Relaxed structures from a DFT study of Ga on B's site beside a vacancy of N in free-standing monolayer h-BN

They can include metastable forms and reference structures, such as a clean host or a free molecule. Learned potentials proposed many of the starting structures, and made any amorphous part.

A slab (B80GaN80, charge +2, net moment 1 μB), relaxed in r2SCAN+rVV10:
161
Lattice="22.4948 0 0 -11.2474 19.4811 0 0 0 16" pbc="T T F"
Ga 0 0.429 7.948
N -7.489 14.43 7.946
N 12.498 14.445 7.948
B -8.736 15.151 7.94
N -8.726 16.594 7.929
N -6.224 16.585 7.949
N 11.248 16.627 7.95
B -9.974 17.323 7.928
B -7.465 17.301 7.936
N -7.423 18.75 7.939
N -9.869 18.756 7.913
B -8.647 19.449 7.93
B 7.528 0.001 8.005
B 10.008 0 8.047
N 2.547 1.438 7.951
N 5.034 1.446 7.975
N 7.519 1.446 8.013
N 19.949 1.438 8.029
B 1.381 2.209 7.965
B 3.81 2.18 7.971
B 6.282 2.173 7.999
B 8.762 2.171 8.035
B 21.116 2.208 8.005
N -1.251 3.592 8.007
N 1.252 3.592 7.985
N 3.768 3.612 7.988
N 6.265 3.614 8.009
N 8.757 3.614 8.037
N 18.728 3.612 8.045
B 0 4.333 7.999
B 2.53 4.338 7.992
B 5.025 4.34 8.003
B 7.514 4.34 8.024
B 10.004 4.338 8.047
B 19.966 4.338 8.025
N -2.504 5.765 8.021
N 0 5.754 8.006
N 2.505 5.765 8.004
N 5.009 5.776 8.012
N 7.506 5.78 8.025
N 10.001 5.781 8.039
N 12.495 5.781 8.049
N 14.99 5.78 8.049
N 17.487 5.776 8.039
B -1.255 6.489 8.013
B 1.256 6.489 8.008
B 3.762 6.496 8.011
B 6.261 6.501 8.019
B 8.754 6.503 8.029
B 11.248 6.505 8.037
B 13.742 6.503 8.04
B 16.235 6.501 8.036
B 18.734 6.496 8.025
N -3.752 7.932 8.014
N -1.25 7.923 8.013
N 1.251 7.923 8.014
N 3.753 7.932 8.018
N 6.254 7.941 8.021
N 8.752 7.945 8.022
N 11.248 7.947 8.021
N 13.744 7.945 8.02
N 16.242 7.941 8.018
B 0.001 8.65 8.014
B -2.502 8.651 8.01
B 2.503 8.651 8.019
B 5.003 8.658 8.021
B 7.503 8.667 8.02
B 10.001 8.668 8.015
B 12.495 8.668 8.011
B 14.993 8.667 8.009
B 17.493 8.658 8.008
N -4.999 10.099 7.994
N -2.498 10.091 8.005
N 0.001 10.088 8.017
N 2.499 10.091 8.026
N 5 10.099 8.025
N 7.501 10.107 8.016
N 9.999 10.111 8.003
N 12.497 10.111 7.992
N 14.995 10.107 7.989
B -6.249 10.822 7.983
B -3.747 10.817 7.995
B -1.248 10.812 8.011
B 1.249 10.812 8.025
B 3.749 10.817 8.03
B 6.25 10.822 8.022
B 8.749 10.831 8.007
B 11.248 10.836 7.99
B 13.747 10.831 7.981
N -6.245 12.264 7.968
N -3.745 12.257 7.988
N -1.248 12.254 8.013
N 1.249 12.254 8.033
N 3.746 12.257 8.038
N 6.246 12.264 8.026
N 8.749 12.274 8.001
N 11.248 12.278 7.976
N 13.747 12.274 7.964
B -7.494 12.989 7.958
B -4.992 12.98 7.973
B -2.496 12.977 8
B 0.001 12.978 8.027
B 2.497 12.977 8.042
B 4.993 12.98 8.037
B 7.495 12.989 8.015
B 9.999 12.999 7.985
B 12.496 12.999 7.962
N -4.988 14.422 7.968
N -2.493 14.42 8.002
N 0.001 14.42 8.036
N 4.989 14.422 8.048
N 7.49 14.429 8.02
N 9.998 14.445 7.979
B -6.235 15.142 7.953
B -3.739 15.144 7.985
B -1.245 15.143 8.023
B 6.236 15.142 8.04
B 8.737 15.151 8.001
B 11.248 15.174 7.958
N -3.733 16.587 7.989
N -1.244 16.587 8.032
N 8.727 16.594 8.006
B -4.974 17.308 7.971
B -2.488 17.311 8.015
B 7.467 17.301 8.037
B 9.975 17.323 7.978
N 7.425 18.75 8.05
N -4.961 18.755 7.978
N -2.482 18.756 8.023
N 9.87 18.756 7.983
B 8.648 19.449 8.023
B -6.19 19.479 7.963
B 12.488 0 8.077
B 14.969 0.001 8.086
N 10.005 1.445 8.051
N 12.491 1.445 8.079
N 14.977 1.446 8.087
N 17.462 1.446 8.072
B 11.248 2.172 8.066
B 13.733 2.171 8.082
B 16.214 2.173 8.078
B 18.687 2.18 8.051
N 11.248 3.614 8.061
N 13.738 3.614 8.074
N 16.231 3.614 8.069
B 12.492 4.338 8.063
B 14.982 4.34 8.066
B 17.471 4.34 8.053
N 2.494 14.42 8.054
B 1.246 15.143 8.052
B 3.74 15.144 8.059
N 1.245 16.587 8.064
N 3.735 16.587 8.072
N 6.225 16.585 8.053
B 0.001 17.313 8.054
B 2.489 17.311 8.075
B 4.975 17.308 8.07
N 0 18.756 8.062
N 2.483 18.756 8.084
N 4.962 18.755 8.081
B 6.192 19.479 8.07

A slab (B80GaN80, charge +1), relaxed in r2SCAN+rVV10:
161
Lattice="22.4948 0 0 -11.2474 19.4811 0 0 0 16" pbc="T T F"
B 7.529 0.001 8.015
B 10.007 0.001 8.006
B 12.488 0.001 7.997
B 14.967 0.001 7.988
Ga 0 0.428 7.978
N 2.547 1.438 8.01
N 5.033 1.446 8.023
N 7.518 1.446 8.021
N 10.004 1.446 8.01
N 12.491 1.446 8
N 14.977 1.446 7.99
N 17.462 1.446 7.979
N 19.948 1.438 7.97
B 1.381 2.208 8.003
B 3.811 2.179 8.02
B 6.283 2.173 8.026
B 8.764 2.172 8.019
B 11.248 2.172 8.008
B 13.731 2.172 7.998
B 16.213 2.173 7.988
B 18.684 2.18 7.979
B 21.114 2.208 7.981
N -1.251 3.592 7.994
N 1.251 3.592 8.008
N 3.767 3.612 8.026
N 6.264 3.614 8.032
N 8.757 3.615 8.026
N 11.248 3.615 8.014
N 13.739 3.615 8.002
N 16.231 3.614 7.994
N 18.728 3.612 7.99
B 0 4.333 8.006
B 2.531 4.338 8.022
B 5.027 4.341 8.033
B 7.515 4.34 8.033
B 10.004 4.34 8.023
B 12.492 4.34 8.01
B 14.98 4.34 8.001
B 17.469 4.341 7.996
B 19.965 4.338 7.996
N -2.504 5.764 8.005
N 0 5.753 8.015
N 2.505 5.764 8.029
N 5.009 5.776 8.04
N 7.506 5.78 8.039
N 10.001 5.781 8.028
N 12.495 5.781 8.014
N 14.989 5.78 8.005
N 17.487 5.776 8.002
B -1.256 6.49 8.012
B 1.256 6.49 8.025
B 3.763 6.497 8.038
B 6.262 6.503 8.042
B 8.756 6.505 8.036
B 11.248 6.505 8.022
B 13.74 6.505 8.01
B 16.233 6.503 8.004
B 18.732 6.497 8.005
N -3.752 7.932 8.007
N -1.25 7.922 8.016
N 1.251 7.922 8.029
N 3.752 7.932 8.042
N 6.254 7.941 8.046
N 8.752 7.945 8.037
N 11.248 7.947 8.023
N 13.744 7.945 8.01
N 16.242 7.941 8.005
B -2.503 8.653 8.011
B 0 8.65 8.022
B 2.503 8.653 8.036
B 5.005 8.66 8.044
B 7.504 8.666 8.041
B 10 8.669 8.029
B 12.495 8.669 8.015
B 14.991 8.666 8.006
B 17.49 8.66 8.005
N -4.999 10.098 8.003
N -2.499 10.09 8.009
N 0 10.087 8.021
N 2.499 10.09 8.034
N 5 10.098 8.041
N 7.501 10.107 8.037
N 9.999 10.111 8.025
N 12.496 10.111 8.011
N 14.995 10.107 8.003
B -6.249 10.823 8.001
B -3.749 10.816 8.004
B -1.249 10.813 8.013
B 1.25 10.813 8.024
B 3.75 10.817 8.034
B 6.25 10.823 8.035
B 8.75 10.831 8.027
B 11.248 10.834 8.015
B 13.745 10.831 8.005
N -6.246 12.264 7.999
N -3.746 12.257 8.001
N -1.248 12.253 8.008
N 1.249 12.253 8.018
N 3.746 12.257 8.025
N 6.246 12.264 8.025
N 8.749 12.274 8.016
N 11.248 12.278 8.007
N 13.747 12.274 8.001
B -7.495 12.986 7.999
B -4.994 12.98 8
B -2.496 12.977 8.003
B 0 12.977 8.01
B 2.497 12.977 8.017
B 4.994 12.98 8.019
B 7.495 12.986 8.014
B 9.998 12.998 8.006
B 12.497 12.998 8.001
N -7.49 14.429 7.999
N -4.989 14.422 8
N -2.494 14.42 8.001
N 0 14.419 8.004
N 2.494 14.42 8.008
N 4.989 14.422 8.007
N 7.49 14.429 8
N 9.998 14.446 7.994
N 12.498 14.446 7.996
B -8.738 15.15 7.998
B -6.235 15.141 8.002
B -3.739 15.142 8.002
B -1.246 15.143 8.001
B 1.247 15.143 8.003
B 3.74 15.142 8.003
B 6.235 15.141 7.997
B 8.738 15.15 7.989
B 11.248 15.171 7.99
N -8.727 16.594 7.999
N -6.225 16.585 8.007
N -3.734 16.587 8.004
N -1.245 16.587 8
N 1.245 16.587 7.998
N 3.735 16.587 7.994
N 6.225 16.585 7.984
N 8.727 16.594 7.975
N 11.248 16.627 7.982
B -9.974 17.321 7.992
B -7.465 17.299 8.007
B -4.975 17.307 8.009
B -2.487 17.311 8.004
B 0 17.311 7.999
B 2.487 17.311 7.994
B 4.975 17.307 7.986
B 7.466 17.299 7.974
B 9.975 17.321 7.969
N -7.424 18.75 8.012
N -9.869 18.756 7.997
N -4.962 18.755 8.015
N -2.483 18.756 8.007
N 0 18.756 7.999
N 2.484 18.756 7.992
N 4.962 18.756 7.982
N 7.424 18.75 7.967
N 9.87 18.756 7.954
B -8.646 19.448 8.007
B 8.647 19.448 7.961
B -6.189 19.478 8.017
B 6.189 19.478 7.975

A slab (B80GaN80, net moment 1 μB), relaxed in r2SCAN+rVV10:
161
Lattice="22.4948 0 0 -11.2474 19.4811 0 0 0 16" pbc="T T F"
B 1.36 2.153 7.746
N 9.879 18.779 7.758
N 1.256 3.573 7.854
B 2.515 4.315 7.92
N 2.503 5.755 7.949
N 6.246 12.267 7.943
B 4.994 12.981 7.947
B 7.496 12.995 7.941
N 4.988 14.422 7.936
N 7.491 14.436 7.92
B 6.236 15.147 7.917
B 8.741 15.168 7.921
N 6.223 16.587 7.908
N 8.729 16.606 7.888
B 4.976 17.309 7.942
B 7.468 17.31 7.894
B 9.978 17.358 7.873
N 7.423 18.752 7.918
B 8.658 19.462 7.899
B 12.488 0 8.034
B 14.968 -0.001 7.991
Ga 0.001 0.512 7.981
N 2.572 1.439 7.981
N 12.489 1.445 8.038
N 14.972 1.445 8.004
N 17.451 1.445 7.984
N 19.924 1.438 8.039
B 3.807 2.171 8.016
B 13.732 2.171 8.025
B 16.213 2.17 8.005
B 18.689 2.171 8.025
N 3.772 3.609 7.958
N 6.267 3.614 8.034
N 13.737 3.615 8.031
N 16.229 3.614 8.029
B 0.001 4.291 8.002
B 5.019 4.335 7.989
B 7.512 4.339 8.039
B 12.493 4.34 8.042
B 14.983 4.339 8.034
N 0 5.737 8.003
N 5.009 5.775 7.974
N 7.506 5.781 8.02
N 10.001 5.784 8.044
N 12.494 5.784 8.044
N 14.989 5.781 8.043
B -1.249 6.471 8.041
B 1.25 6.471 7.97
B 3.755 6.486 7.962
B 6.257 6.5 7.992
B 8.754 6.506 8.028
B 11.248 6.508 8.042
B 13.742 6.506 8.044
N -1.248 7.914 8.037
N 1.249 7.914 7.981
N 3.751 7.928 7.964
N 6.253 7.941 7.981
N 8.751 7.949 8.014
N 13.744 7.949 8.046
N 11.248 7.951 8.036
B 0 8.639 8.013
B 2.499 8.644 7.973
B 5.001 8.656 7.968
B 7.502 8.668 7.991
B 10 8.674 8.02
B 12.496 8.674 8.04
N 0 10.082 8.022
N 2.498 10.086 7.981
N 4.999 10.097 7.962
N 7.501 10.11 7.975
N 9.999 10.117 8.006
N 12.496 10.117 8.038
B -1.248 10.807 8.046
B 1.249 10.807 8.005
B 3.747 10.813 7.969
B 6.248 10.825 7.959
B 8.75 10.838 7.981
B 11.248 10.843 8.019
N 1.248 12.25 8.013
N 3.745 12.255 7.966
N 8.75 12.281 7.962
N 11.248 12.287 8.011
B 0 12.973 8.041
B 2.496 12.975 7.99
B 9.999 13.013 7.976
B 12.496 13.013 8.042
N 0 14.416 8.048
N 2.493 14.418 7.991
N 9.999 14.457 7.956
B 1.246 15.14 8.023
B 3.739 15.142 7.962
B 11.248 15.197 8
N 1.244 16.584 8.028
N 3.732 16.585 7.965
N 11.248 16.646 7.993
B 2.488 17.309 8
N 2.481 18.754 8.008
N 4.958 18.754 7.961
B 6.194 19.479 7.957
B 5.054 -0.002 8.105
B 7.527 0 8.098
B 10.007 0 8.073
N 5.044 1.446 8.079
N 7.523 1.445 8.083
N 10.006 1.445 8.068
B 6.282 2.171 8.067
B 8.764 2.171 8.071
B 11.248 2.171 8.053
N 8.758 3.615 8.059
N 11.248 3.616 8.052
N 18.724 3.609 8.076
B 10.003 4.34 8.053
B 17.477 4.335 8.054
B 19.982 4.315 8.097
N -2.502 5.755 8.064
N 17.487 5.774 8.058
B 16.239 6.5 8.051
B 18.741 6.486 8.059
N -3.75 7.927 8.057
N 16.243 7.941 8.055
B -2.498 8.643 8.051
B 14.994 8.668 8.053
B 17.495 8.656 8.06
N -4.998 10.097 8.07
N -2.497 10.086 8.057
N 14.995 10.11 8.061
B -6.248 10.825 8.073
B -3.746 10.813 8.071
B 13.746 10.838 8.053
N -6.246 12.267 8.089
N -3.745 12.255 8.085
N -1.247 12.25 8.058
N 13.746 12.281 8.062
B -7.495 12.995 8.085
B -4.993 12.981 8.098
B -2.495 12.975 8.079
N -7.491 14.436 8.104
N -4.988 14.422 8.115
N -2.492 14.418 8.09
N 12.496 14.457 8.051
B -6.236 15.147 8.123
B -3.739 15.142 8.109
B -1.246 15.14 8.073
B -8.74 15.168 8.093
N -8.729 16.606 8.123
N -6.223 16.587 8.139
N -3.732 16.585 8.114
N -1.243 16.584 8.076
B -7.468 17.31 8.139
B -4.976 17.309 8.125
B -2.487 17.309 8.095
B 0 17.309 8.054
B -9.979 17.358 8.116
N -7.423 18.752 8.124
N -4.958 18.754 8.115
N -2.481 18.754 8.091
N 0 18.754 8.056
B -8.657 19.463 8.114
N -1.254 3.573 8.152
N -9.881 18.779 8.218
B 21.139 2.152 8.254

A slab (B80GaN80, net moment 1 μB), relaxed in r2SCAN+rVV10:
161
Lattice="22.4948 0 0 -11.2474 19.4811 0 0 0 16" pbc="T T F"
B 1.353 2.152 7.726
N 1.253 3.573 7.83
N 9.878 18.778 7.818
B 7.527 -0.002 7.938
B 10.007 -0.001 7.926
B 12.488 -0.001 7.929
B 14.968 -0.001 7.942
N 2.571 1.438 7.922
N 7.524 1.444 7.929
N 10.006 1.444 7.924
N 12.489 1.444 7.933
B 3.807 2.17 7.926
B 6.282 2.169 7.93
B 8.764 2.17 7.923
B 11.248 2.17 7.928
B 13.732 2.17 7.945
N 3.771 3.608 7.882
N 6.267 3.613 7.913
N 8.758 3.614 7.92
N 11.248 3.615 7.931
B 2.513 4.315 7.874
B 5.018 4.334 7.898
B 7.512 4.337 7.915
B 10.003 4.339 7.925
B 12.493 4.339 7.943
N 2.503 5.754 7.908
N 5.008 5.774 7.901
N 7.506 5.78 7.913
N 10.001 5.783 7.928
N 12.494 5.783 7.948
B 1.249 6.47 7.935
B 3.754 6.485 7.909
B 6.257 6.499 7.91
B 8.753 6.505 7.922
B 11.248 6.507 7.94
N 1.249 7.914 7.939
N 3.75 7.926 7.919
N 6.253 7.94 7.917
N 8.751 7.947 7.927
N 11.248 7.95 7.945
B 2.499 8.643 7.928
B 5 8.655 7.92
B 7.502 8.667 7.925
B 10 8.673 7.939
N 2.498 10.085 7.931
N 4.999 10.096 7.925
N 7.501 10.109 7.931
N 9.999 10.116 7.945
B 1.249 10.806 7.938
B 3.747 10.812 7.927
B 6.248 10.824 7.929
B 8.75 10.837 7.94
N -1.248 12.249 7.95
N 1.248 12.249 7.934
N 3.745 12.254 7.928
N 6.246 12.265 7.931
N 8.75 12.28 7.943
B 0 12.972 7.939
B 2.496 12.974 7.929
B 4.994 12.98 7.928
B 7.496 12.994 7.936
N -2.493 14.417 7.949
N 0 14.415 7.933
N 2.493 14.417 7.927
N 4.988 14.421 7.926
N 7.491 14.435 7.935
B -1.246 15.139 7.938
B 1.246 15.14 7.928
B 3.74 15.141 7.926
B 6.236 15.146 7.927
B 8.741 15.166 7.939
N -1.244 16.583 7.932
N 1.244 16.583 7.926
N 3.732 16.584 7.928
N 6.223 16.586 7.924
N 8.729 16.605 7.922
B -2.487 17.308 7.938
B 0 17.309 7.927
B 2.488 17.308 7.928
B 4.976 17.308 7.931
B 7.468 17.309 7.923
B 9.978 17.357 7.911
N -2.481 18.753 7.932
N 0 18.753 7.925
N 2.481 18.753 7.932
N 4.958 18.753 7.944
N 7.423 18.751 7.945
B 8.657 19.462 7.939
Ga 0 0.512 8.026
N 5.044 1.444 7.951
N 14.972 1.444 7.951
N 17.452 1.444 7.975
B 16.214 2.17 7.972
B 18.689 2.17 8.026
N 13.737 3.614 7.952
N 16.229 3.613 7.989
B 0 4.291 7.987
B 14.983 4.338 7.973
B 17.477 4.334 8.023
N 0 5.736 7.978
N -2.503 5.755 8.036
N 14.989 5.78 7.978
N 17.487 5.774 8.016
B -1.249 6.471 8.008
B 13.742 6.505 7.964
B 16.238 6.499 7.994
B 18.741 6.485 8.017
N -3.75 7.927 7.999
N -1.249 7.914 7.989
N 13.744 7.948 7.967
N 16.242 7.941 7.987
B -2.498 8.643 7.989
B 0 8.638 7.96
B 12.496 8.673 7.958
B 14.994 8.667 7.977
B 17.495 8.655 7.989
N -4.998 10.097 7.981
N -2.498 10.085 7.973
N 0 10.081 7.952
N 12.496 10.116 7.965
N 14.995 10.109 7.977
B -6.248 10.824 7.979
B -3.747 10.812 7.974
B -1.248 10.806 7.959
B 11.248 10.842 7.959
B 13.746 10.837 7.975
N -6.246 12.266 7.98
N -3.745 12.254 7.966
N 11.248 12.286 7.968
N 13.746 12.28 7.985
B -7.495 12.994 7.988
B -4.993 12.98 7.974
B -2.495 12.974 7.955
B 9.999 13.012 7.956
B 12.497 13.012 7.987
N -7.49 14.435 8
N -4.988 14.421 7.975
N 9.999 14.456 7.957
N 12.497 14.456 8.006
B -6.235 15.146 7.994
B -3.739 15.141 7.96
B -8.74 15.167 8.019
B 11.248 15.196 7.989
N -6.222 16.586 8.001
N -3.732 16.584 7.954
N 11.248 16.645 8.003
B -7.467 17.309 8.031
B -4.975 17.308 7.97
N -7.422 18.75 8.013
N -4.958 18.753 7.956
B -6.193 19.478 7.969
B 6.194 19.478 7.958
N 19.924 1.439 8.063
N 18.724 3.609 8.062
B 19.982 4.315 8.083
N -8.727 16.605 8.054
B -9.976 17.358 8.098
B -8.656 19.461 8.055
N -1.254 3.574 8.151
N -9.875 18.778 8.216
B 21.139 2.154 8.274

A slab (B80GaN80, charge +1), relaxed in HSE06:
161
Lattice="22.4557 0 0 -11.2278 19.4472 0 0 0 16" pbc="T T F"
B 7.515 0.001 8.006
B 9.989 0.002 7.992
B 12.466 0.002 7.982
B 14.941 0.001 7.976
Ga 0 0.406 8.002
N 2.534 1.437 8.024
N 5.021 1.445 8.019
N 7.504 1.444 8.005
N 9.986 1.444 7.992
N 12.469 1.444 7.982
N 14.952 1.444 7.977
N 17.435 1.444 7.978
N 19.921 1.437 7.984
B 1.373 2.211 8.016
B 3.799 2.176 8.02
B 6.269 2.17 8.011
B 8.748 2.168 7.998
B 11.228 2.168 7.987
B 13.708 2.168 7.98
B 16.187 2.17 7.979
B 18.657 2.175 7.983
B 21.083 2.211 7.994
N -1.248 3.591 7.999
N 1.248 3.592 8.012
N 3.759 3.606 8.015
N 6.252 3.608 8.007
N 8.741 3.609 7.996
N 11.228 3.608 7.988
N 13.715 3.608 7.983
N 16.204 3.608 7.983
N 18.697 3.606 7.988
B 0 4.332 8.005
B 2.525 4.334 8.012
B 5.016 4.334 8.008
B 7.501 4.332 8
B 9.986 4.332 7.991
B 12.47 4.332 7.987
B 14.955 4.332 7.985
B 17.44 4.334 7.988
B 19.931 4.334 7.995
N 0 5.748 8.004
N -2.5 5.757 7.998
N 2.5 5.758 8.006
N 4.999 5.766 8.002
N 7.492 5.77 7.996
N 9.983 5.771 7.991
N 12.473 5.771 7.989
N 14.964 5.77 7.99
N 17.457 5.766 7.992
B -1.254 6.483 8.001
B 1.254 6.483 8.004
B 3.756 6.487 8.002
B 6.25 6.492 7.997
B 8.74 6.493 7.992
B 11.228 6.493 7.991
B 13.716 6.493 7.992
B 16.206 6.491 7.993
B 18.7 6.487 7.997
N -3.746 7.919 8
N -1.248 7.912 8.001
N 1.249 7.912 8
N 3.746 7.919 7.996
N 6.242 7.927 7.992
N 8.736 7.931 7.991
N 11.228 7.932 7.993
N 13.72 7.931 7.996
N 16.214 7.927 7.998
B -2.499 8.64 8.001
B 0 8.638 8
B 2.499 8.64 7.996
B 4.996 8.645 7.991
B 17.46 8.645 8.001
B 7.491 8.651 7.989
B 9.983 8.653 7.992
B 12.473 8.653 7.996
B 14.965 8.65 7.999
N -4.991 10.081 8.004
N -2.495 10.074 8.002
N 0 10.072 7.998
N 2.495 10.074 7.991
N 4.991 10.081 7.987
N 7.487 10.088 7.987
N 9.982 10.093 7.992
N 12.474 10.093 7.999
N 14.969 10.088 8.003
B -6.239 10.804 8.005
B -3.743 10.799 8.004
B -1.247 10.796 8
B 1.248 10.796 7.993
B 3.743 10.799 7.987
B 6.239 10.804 7.985
B 8.735 10.811 7.989
B 11.228 10.814 7.996
B 13.721 10.811 8.002
N -6.235 12.242 8.007
N -3.739 12.236 8.005
N -1.246 12.233 7.999
N 1.246 12.233 7.99
N 3.739 12.236 7.984
N 6.235 12.242 7.983
N 8.733 12.252 7.989
N 11.228 12.255 7.998
N 13.723 12.252 8.005
B -7.481 12.962 8.008
B -4.985 12.957 8.007
B -2.492 12.956 8.002
B 0 12.956 7.993
B 2.492 12.956 7.985
B 4.985 12.957 7.981
B 7.482 12.962 7.984
B 9.981 12.974 7.993
B 12.475 12.974 8.002
N -7.476 14.402 8.01
N -4.98 14.397 8.009
N -2.489 14.396 8.001
N 0 14.395 7.991
N 2.489 14.396 7.982
N 4.98 14.396 7.978
N 7.476 14.402 7.983
N 9.98 14.418 7.992
N 12.476 14.418 8.005
B -8.722 15.12 8.01
B -6.224 15.114 8.012
B -3.733 15.116 8.005
B -1.244 15.117 7.995
B 1.244 15.117 7.985
B 3.733 15.116 7.978
B 6.224 15.114 7.978
B 8.722 15.12 7.986
B 11.228 15.142 7.999
N -8.71 16.561 8.015
N -6.213 16.555 8.015
N -3.728 16.558 8.006
N -1.243 16.559 7.994
N 1.243 16.559 7.983
N 3.728 16.558 7.976
N 6.213 16.555 7.976
N 8.71 16.561 7.983
N 11.228 16.595 8
B -9.954 17.285 8.013
B -7.452 17.268 8.019
B -4.966 17.277 8.012
B -2.483 17.281 8
B 0 17.282 7.988
B 2.483 17.281 7.978
B 4.966 17.277 7.975
B 7.452 17.268 7.977
B 9.954 17.285 7.987
N -9.846 18.716 8.023
N -7.41 18.717 8.025
N -4.953 18.723 8.013
N -2.479 18.724 7.999
N 0 18.724 7.986
N 2.479 18.724 7.978
N 4.953 18.723 7.974
N 7.41 18.717 7.976
N 9.846 18.716 7.978
B -8.631 19.413 8.026
B -6.178 19.445 8.02
B 6.179 19.445 7.975
B 8.631 19.413 7.977

A slab (B80GaN80, net moment 1 μB), relaxed in HSE06:
161
Lattice="22.4557 0 0 -11.2278 19.4472 0 0 0 16" pbc="T T F"
B 1.356 2.153 7.73
N 1.253 3.57 7.844
N 9.857 18.744 7.787
N 2.568 1.438 7.925
N 7.511 1.442 7.949
B 3.802 2.168 7.936
B 6.272 2.167 7.949
B 8.749 2.167 7.95
N 3.765 3.604 7.901
N 6.257 3.608 7.938
B 2.51 4.31 7.897
B 5.011 4.328 7.925
B 7.499 4.331 7.948
N 2.499 5.746 7.944
N 5 5.765 7.94
N 6.211 16.557 7.941
N 8.712 16.576 7.923
B 7.454 17.28 7.927
B 9.958 17.326 7.899
N 7.407 18.718 7.943
B 8.64 19.428 7.925
B 5.047 -0.002 7.981
B 7.515 -0.001 7.959
B 9.99 0 7.955
B 12.466 0 7.96
B 14.941 0 7.967
B 17.409 -0.002 7.968
Ga 0 0.505 8.005
N 5.037 1.443 7.963
N 9.989 1.442 7.952
N 12.467 1.442 7.964
N 14.945 1.443 7.979
N 17.419 1.443 7.989
B 11.228 2.168 7.961
B 13.707 2.167 7.979
B 16.184 2.167 7.998
B 18.654 2.168 8.037
N 8.743 3.609 7.952
N 11.228 3.609 7.97
N 13.713 3.609 7.993
N 16.199 3.608 8.025
B 0 4.284 8.009
B 9.985 4.333 7.966
B 12.471 4.333 7.988
B 14.956 4.331 8.017
N 0 5.727 8.015
N 7.493 5.771 7.956
N 9.984 5.774 7.976
N 12.472 5.774 8.002
N 14.962 5.771 8.033
B 1.247 6.46 7.979
B 3.748 6.475 7.953
B 6.246 6.489 7.956
B 8.738 6.495 7.972
B 11.228 6.497 7.995
B 13.717 6.495 8.022
N -1.246 7.901 8.049
N 1.247 7.901 7.996
N 3.744 7.914 7.974
N 6.242 7.928 7.972
N 8.736 7.935 7.984
N 11.228 7.937 8.006
N 13.72 7.935 8.032
B 0 8.624 8.023
B 2.494 8.628 7.989
B 4.992 8.641 7.978
B 7.489 8.653 7.982
B 9.982 8.659 7.998
B 12.474 8.659 8.022
B 14.967 8.653 8.044
N -2.493 10.068 8.046
N 0 10.064 8.023
N 2.494 10.068 7.998
N 4.99 10.08 7.987
N 7.487 10.093 7.989
N 9.982 10.099 8.003
N 12.474 10.099 8.027
N 14.968 10.093 8.045
B -6.237 10.806 8.047
B -3.74 10.794 8.045
B -1.246 10.788 8.031
B 1.246 10.788 8.008
B 3.74 10.794 7.992
B 6.237 10.806 7.987
B 8.734 10.819 7.994
B 11.228 10.824 8.015
B 13.721 10.819 8.037
N -6.235 12.245 8.041
N -3.738 12.233 8.034
N -1.245 12.228 8.02
N 1.246 12.228 8.002
N 3.738 12.233 7.989
N 6.235 12.245 7.984
N 8.734 12.26 7.989
N 11.228 12.265 8.014
N 13.722 12.26 8.038
B -7.482 12.972 8.039
B -4.984 12.958 8.033
B -2.491 12.952 8.02
B 0 12.95 8.005
B 2.491 12.952 7.99
B 4.985 12.958 7.98
B 7.482 12.972 7.979
B 9.982 12.99 7.994
B 12.475 12.99 8.029
N -7.477 14.41 8.038
N -4.979 14.396 8.023
N -2.488 14.392 8.005
N 0 14.391 7.991
N 2.488 14.392 7.979
N 4.979 14.396 7.968
N 7.477 14.41 7.964
N 9.981 14.432 7.979
N 12.475 14.432 8.033
B -8.724 15.14 8.044
B -6.224 15.12 8.03
B -3.732 15.115 8.006
B -1.244 15.114 7.99
B 1.244 15.114 7.979
B 3.732 15.115 7.968
B 6.224 15.12 7.956
B 8.725 15.14 7.957
B 11.228 15.17 8.004
N -6.211 16.557 8.026
N -3.725 16.556 7.989
N -1.241 16.555 7.974
N 1.242 16.555 7.968
N 3.725 16.556 7.961
N 11.228 16.618 8.001
B -7.453 17.28 8.046
B -4.966 17.279 7.996
B -2.482 17.279 7.973
B 0 17.279 7.965
B 2.483 17.279 7.963
B 4.966 17.279 7.954
N -7.407 18.719 8.021
N -4.948 18.721 7.974
N -2.476 18.721 7.959
N 0 18.721 7.957
N 2.476 18.721 7.961
N 4.948 18.721 7.963
N 19.887 1.437 8.059
N 18.69 3.604 8.086
B 17.445 4.328 8.06
B 19.946 4.309 8.11
N -2.499 5.746 8.079
N 17.456 5.765 8.066
B -1.247 6.46 8.055
B 16.209 6.489 8.052
B 18.708 6.475 8.07
N -3.744 7.914 8.063
N 16.214 7.928 8.054
B -2.494 8.628 8.055
B 17.464 8.641 8.058
N -4.99 10.08 8.052
N -8.711 16.576 8.066
B -9.957 17.327 8.099
B -8.639 19.428 8.057
N -1.254 3.569 8.165
N -9.854 18.744 8.213
B 21.098 2.151 8.27
